Relaxed surfaces of VAlO4 (I-4)

Miller indices refer to the conventional cell with roughly a = 5.4 Å, c = 7.9 Å. A slab's termination, or an adsorbate's site, needn't be the most stable one. Unless it was free, the lattice is the bulk crystal's, which may come from another functional.

A (112) slab (6 Al, 24 O and 6 V atoms), relaxed in r2SCAN+U with the first 16 atoms held:
36
Lattice="5.5728 7.8262 0 -5.5728 7.8262 0 0 0 22.88" pbc="T T F"
O -0.074 6.674 8.83
O -2.86 10.963 8.791
O 2.713 10.963 8.791
O -0.074 14.5 8.83
O -3.989 8.603 9.937
O 1.583 8.603 9.937
O -1.165 8.978 9.936
O 4.408 8.978 9.936
V -5.495 7.826 10.07
V 0.078 7.826 10.07
Al -2.709 9.783 10.07
Al 2.864 9.783 10.07
O -0.035 7.05 11.577
O -2.822 10.587 11.616
O 2.751 10.587 11.616
O -0.035 14.876 11.577
O -2.93 10.691 6.092
O 2.643 10.691 6.093
O -0.96 4.495 7.094
O -0.964 12.33 7.09
O -3.71 5.294 7.173
O 1.862 5.293 7.171
V -2.618 3.893 7.252
V -2.619 11.719 7.251
Al 0.265 5.493 7.627
Al 0.265 13.322 7.623
Al 0.323 5.621 12.47
Al 0.322 13.445 12.465
O -3.63 5.284 12.692
O 1.942 5.282 12.706
O -0.896 4.547 12.839
O -0.891 12.367 12.836
V -2.543 3.892 12.895
V -2.54 11.716 12.897
O -2.795 11.014 14.288
O 2.768 11.021 14.287

A (112) slab (6 Al, 24 O and 6 V atoms), relaxed in r2SCAN+U with the first 10 atoms held:
36
Lattice="5.5728 7.8262 0 -5.5728 7.8262 0 0 0 22.88" pbc="T T F"
O -2.93 10.691 6.092
O 2.643 10.691 6.093
O -0.96 4.495 7.094
O -0.964 12.33 7.09
O -3.71 5.294 7.173
O 1.862 5.293 7.171
V -2.618 3.893 7.252
V -2.619 11.719 7.251
Al 0.265 5.493 7.627
Al 0.265 13.322 7.623
O -0.07 6.691 8.801
O -2.875 10.974 8.8
O 2.696 10.973 8.8
O -0.069 14.521 8.796
O -1.282 8.917 9.92
O 4.291 8.918 9.921
O -4.116 8.682 10.026
O 1.457 8.681 10.025
V -0.003 0.019 10.076
V -0.003 7.845 10.077
Al -2.779 9.844 10.102
Al 2.794 9.844 10.102
O -0.152 7.001 11.571
O -2.762 10.61 11.643
O 2.81 10.609 11.643
O -0.153 14.824 11.568
Al 0.243 5.62 12.505
Al 0.243 13.445 12.504
O -3.697 5.278 12.647
O 1.876 5.278 12.649
V -2.598 3.916 12.945
V -2.598 11.741 12.946
O -0.956 4.581 13.022
O -0.956 12.407 13.024
O -2.963 11.034 14.309
O 2.611 11.036 14.309

A (112) slab with H2O added as an adsorbate (6 Al, 2 H, 25 O and 6 V atoms), relaxed in r2SCAN+U with the first 10 atoms held:
39
Lattice="5.5728 7.8262 0 -5.5728 7.8262 0 0 0 22.88" pbc="T T F"
O -2.93 10.691 6.092
O 2.643 10.691 6.093
O -0.96 4.495 7.094
O -0.964 12.33 7.09
O -3.71 5.294 7.173
O 1.862 5.293 7.171
V -2.618 3.893 7.252
V -2.619 11.719 7.251
Al 0.265 5.493 7.627
Al 0.265 13.322 7.623
O -0.066 6.709 8.781
O -2.878 10.98 8.803
O 2.698 10.975 8.803
O -0.07 14.514 8.802
O -1.268 8.945 9.898
O 4.307 8.916 9.928
O -4.1 8.664 10.017
O 1.471 8.688 10.046
V 0.009 0.013 10.077
V 0.001 7.857 10.065
Al -2.775 9.843 10.096
Al 2.808 9.844 10.1
O -0.18 7.037 11.555
O 2.845 10.61 11.647
O -0.133 14.815 11.574
O -2.779 10.569 11.659
O 1.812 5.267 12.519
Al 0.219 13.414 12.491
Al 0.197 5.789 12.702
O 1.838 13.047 12.716
V -2.678 11.772 12.902
V -2.578 3.895 12.966
O -1.026 12.43 13.013
O -0.976 4.611 13.051
O 0.185 6.862 14.276
H 0.613 7.729 14.291
O 2.661 10.961 14.324
O -3.086 11.145 14.305
H 0.29 6.442 15.137

A (112) slab with H2O added as an adsorbate (6 Al, 2 H, 25 O and 6 V atoms), relaxed in r2SCAN+U with the first 10 atoms held:
39
Lattice="5.5728 7.8262 0 -5.5728 7.8262 0 0 0 22.88" pbc="T T F"
O -2.93 10.691 6.092
O 2.643 10.691 6.093
O -0.96 4.495 7.094
O -0.964 12.33 7.09
O -3.71 5.294 7.173
O 1.862 5.293 7.171
V -2.618 3.893 7.252
V -2.619 11.719 7.251
Al 0.265 5.493 7.627
Al 0.265 13.322 7.623
O -2.861 10.984 8.8
O 2.718 10.981 8.803
O -0.09 14.52 8.789
O -0.118 6.621 8.875
O 1.566 8.599 9.788
O -1.13 9.012 9.781
O -3.987 8.604 9.922
O 4.408 8.99 9.922
V -5.497 7.859 10.048
V 0.077 7.896 9.983
Al -2.722 9.825 10.063
Al 2.859 9.826 10.075
O -0.046 14.874 11.549
O -0.092 7.296 11.71
O -2.614 10.42 11.66
O 2.58 10.396 11.661
O 1.718 5.156 11.824
O -1.088 4.654 12.039
H -0.219 7.934 12.435
Al 0.163 13.454 12.505
V 2.772 4.037 12.643
Al 0.225 5.63 12.595
V -2.523 3.914 12.695
O 1.735 12.947 12.716
O -1.214 12.616 12.932
O 2.066 3.669 14.017
O 0.176 6.394 14.107
O -2.249 3.397 14.163
H 0.268 5.972 14.958

A (112) slab with H2O added as an adsorbate (6 Al, 2 H, 25 O and 6 V atoms), relaxed in r2SCAN+U with the first 10 atoms held:
39
Lattice="5.5728 7.8262 0 -5.5728 7.8262 0 0 0 22.88" pbc="T T F"
O -2.795 11.014 6.092
O 2.768 11.021 6.093
V -2.543 3.892 7.485
O -0.896 4.547 7.541
V -2.54 11.716 7.483
O -0.891 12.367 7.544
O -3.63 5.284 7.688
O 1.942 5.282 7.674
Al 0.323 5.621 7.91
Al 0.322 13.445 7.915
O -2.807 10.557 8.744
O -0.033 7.047 8.798
O 2.745 10.57 8.75
O -0.06 14.84 8.841
V -0.019 7.824 10.337
V 5.535 7.841 10.35
Al -2.807 9.833 10.303
Al 2.754 9.86 10.315
O -4.21 8.76 10.476
O -1.391 8.792 10.508
O 1.361 8.785 10.506
O 4.189 8.834 10.478
O -2.825 11.048 11.535
O -0.02 6.621 11.55
O 2.773 11.074 11.552
O -0.081 14.492 11.616
Al 0.234 13.296 12.792
Al 0.216 5.727 13.035
V -2.602 3.913 13.144
V -2.652 11.701 13.128
O 1.817 5.231 13.329
O -0.998 12.308 13.338
O 1.815 13.082 13.305
O -1.015 4.607 13.384
O -2.915 10.556 14.201
O 2.673 10.605 14.222
O 0.04 7.146 14.303
H -0.735 7.722 14.329
H 0.817 7.678 14.516

A (112) slab with H2O added as an adsorbate (6 Al, 2 H, 25 O and 6 V atoms), relaxed in r2SCAN+U with the first 10 atoms held:
39
Lattice="5.5728 7.8262 0 -5.5728 7.8262 0 0 0 22.88" pbc="T T F"
O -2.93 10.691 6.092
O 2.643 10.691 6.093
O -0.96 4.495 7.094
O -0.964 12.33 7.09
O -3.71 5.294 7.173
O 1.862 5.293 7.171
V -2.618 3.893 7.252
V -2.619 11.719 7.251
Al 0.265 5.493 7.627
Al 0.265 13.322 7.623
O -0.124 6.646 8.828
O -2.858 11.006 8.818
O 2.75 10.987 8.814
O -0.117 14.498 8.807
O 1.684 8.53 9.747
O -3.903 8.538 9.788
O -1.042 9.097 9.758
O 4.511 9.028 9.944
V -5.426 7.863 10.017
V 0.136 7.907 9.97
Al -2.651 9.768 9.995
Al 2.899 9.778 10.036
O 1.773 5.078 11.596
O -0.009 7.28 11.556
O 2.644 10.356 11.645
O 0.115 14.9 11.551
O -2.76 10.308 11.652
O -1.077 4.636 11.991
Al 0.249 5.683 12.195
Al 0.282 13.393 12.34
V 2.82 4.005 12.446
O -1.124 12.494 12.496
V -2.464 3.836 12.691
O 1.78 12.85 12.821
O 2.205 3.927 13.959
O 0.562 5.805 14.014
O -2.115 3.278 14.134
H 1.247 5.049 14.219
H 0.833 6.623 14.44

A (112) slab with NH3 added as an adsorbate (6 Al, 3 H, 1 N, 24 O and 6 V atoms), relaxed in r2SCAN+U with the first 10 atoms held:
40
Lattice="5.5728 7.8262 0 -5.5728 7.8262 0 0 0 22.88" pbc="T T F"
O -2.93 10.691 6.092
O 2.643 10.691 6.093
O -0.96 4.495 7.094
O -0.964 12.33 7.09
O -3.71 5.294 7.173
O 1.862 5.293 7.171
V -2.618 3.893 7.252
V -2.619 11.719 7.251
Al 0.265 5.493 7.627
Al 0.265 13.322 7.623
O -0.061 6.721 8.768
O -2.875 10.981 8.805
O 2.693 10.97 8.8
O -0.074 14.517 8.799
O -1.271 8.938 9.91
O 4.302 8.917 9.935
O -4.106 8.669 10.017
V 0.005 0.015 10.076
V 0.002 7.851 10.067
O 1.471 8.688 10.064
Al -2.775 9.842 10.096
Al 2.803 9.849 10.105
O -0.178 7.003 11.537
O 2.843 10.64 11.64
O -0.133 14.812 11.571
O -2.769 10.569 11.661
Al 0.222 13.412 12.487
O 1.816 5.25 12.599
Al 0.21 5.814 12.753
O 1.838 13.068 12.756
V -2.662 11.75 12.923
V -2.577 3.908 12.974
O -1.015 12.419 13.008
O -0.988 4.64 13.06
H 0.965 7.67 14.315
O 2.676 10.957 14.326
O -3.024 11.079 14.32
N 0.23 6.967 14.359
H -0.645 7.47 14.483
H 0.385 6.423 15.205

A (112) slab with NH3 added as an adsorbate (6 Al, 3 H, 1 N, 24 O and 6 V atoms), relaxed in r2SCAN+U with the first 10 atoms held:
40
Lattice="5.5728 7.8262 0 -5.5728 7.8262 0 0 0 22.88" pbc="T T F"
O -2.93 10.691 6.092
O 2.643 10.691 6.093
O -0.96 4.495 7.094
O -0.964 12.33 7.09
O -3.71 5.294 7.173
O 1.862 5.293 7.171
V -2.618 3.893 7.252
V -2.619 11.719 7.251
Al 0.265 5.493 7.627
Al 0.265 13.322 7.623
O -0.064 6.72 8.766
O -2.89 10.997 8.81
O 2.704 10.968 8.801
O -0.079 14.524 8.792
O -1.236 8.986 9.848
V 0.007 7.873 10.045
O -4.075 8.656 9.993
O 4.331 8.934 9.953
V -5.546 7.845 10.07
O 1.498 8.671 10.051
Al -2.76 9.844 10.084
Al 2.817 9.846 10.106
O -0.228 7.065 11.531
O 2.821 10.634 11.644
O -0.09 14.813 11.564
O -2.75 10.525 11.671
O 1.809 5.268 12.385
Al 0.224 13.414 12.495
Al 0.216 5.825 12.678
O 1.826 13.044 12.807
V -2.697 11.79 12.854
V -2.56 3.902 12.973
O -0.978 4.652 13.002
O -1.05 12.455 12.991
H -0.044 7.856 14.177
N 0.322 6.918 14.331
O 2.759 10.946 14.335
O -3.145 11.228 14.274
H 1.279 7.027 14.656
H -0.21 6.506 15.094

A (112) slab with NH3 added as an adsorbate (6 Al, 3 H, 1 N, 24 O and 6 V atoms), relaxed in r2SCAN+U with the first 10 atoms held:
40
Lattice="5.5728 7.8262 0 -5.5728 7.8262 0 0 0 22.88" pbc="T T F"
O -2.795 11.014 6.092
O 2.768 11.021 6.093
V -2.543 3.892 7.485
O -0.896 4.547 7.541
V -2.54 11.716 7.483
O -0.891 12.367 7.544
O -3.63 5.284 7.688
O 1.942 5.282 7.674
Al 0.323 5.621 7.91
Al 0.322 13.445 7.915
O 2.769 10.557 8.745
O -0.057 7.022 8.827
O -2.833 10.574 8.753
O -0.036 14.86 8.819
V -0.053 7.84 10.34
Al 2.752 9.833 10.303
Al -2.832 9.862 10.316
V 5.54 7.825 10.352
O -4.243 8.814 10.511
O -1.417 8.808 10.473
O 1.331 8.783 10.471
O 4.15 8.769 10.512
O 2.743 11.04 11.543
O -0.077 6.655 11.598
O -2.791 11.072 11.557
O -0.01 14.469 11.584
Al 0.218 5.464 12.783
V -2.668 3.856 13.141
Al 0.19 13.574 13.078
V -2.615 11.735 13.152
O -1.026 4.503 13.346
O 1.796 5.248 13.308
O -1.036 12.432 13.417
O 1.774 13.004 13.367
O 2.676 10.522 14.209
O -2.921 10.601 14.231
H 4.65 7.722 14.27
H -4.875 7.912 14.318
N -0.045 15.044 14.386
H -0.031 14.697 15.341

A (112) slab with NH3 added as an adsorbate (6 Al, 3 H, 1 N, 24 O and 6 V atoms), relaxed in r2SCAN+U with the first 10 atoms held:
40
Lattice="5.5728 7.8262 0 -5.5728 7.8262 0 0 0 22.88" pbc="T T F"
O -2.93 10.691 6.092
O 2.643 10.691 6.093
O -0.96 4.495 7.094
O -0.964 12.33 7.09
O -3.71 5.294 7.173
O 1.862 5.293 7.171
V -2.618 3.893 7.252
V -2.619 11.719 7.251
Al 0.265 5.493 7.627
Al 0.265 13.322 7.623
O -0.068 6.731 8.754
O -2.885 10.984 8.804
O 2.698 10.969 8.8
O -0.077 14.52 8.796
O -1.278 8.945 9.9
O 4.295 8.915 9.948
O -4.112 8.669 10.015
V 0.001 0.013 10.078
V -0.008 7.854 10.06
O 1.464 8.685 10.068
Al -2.783 9.844 10.094
Al 2.797 9.848 10.108
O -0.204 7.004 11.526
O 2.823 10.646 11.64
O -0.127 14.802 11.57
O -2.787 10.567 11.661
Al 0.209 13.409 12.502
O 1.8 5.258 12.579
Al 0.192 5.818 12.746
O 1.822 13.059 12.783
V -2.686 11.756 12.916
V -2.586 3.902 12.983
O -1.037 12.422 13.011
O -1.002 4.645 13.078
N 0.222 6.995 14.336
H 0.92 7.731 14.251
O 2.677 10.933 14.328
O -3.06 11.095 14.315
H -0.672 7.458 14.482
H 0.433 6.476 15.185
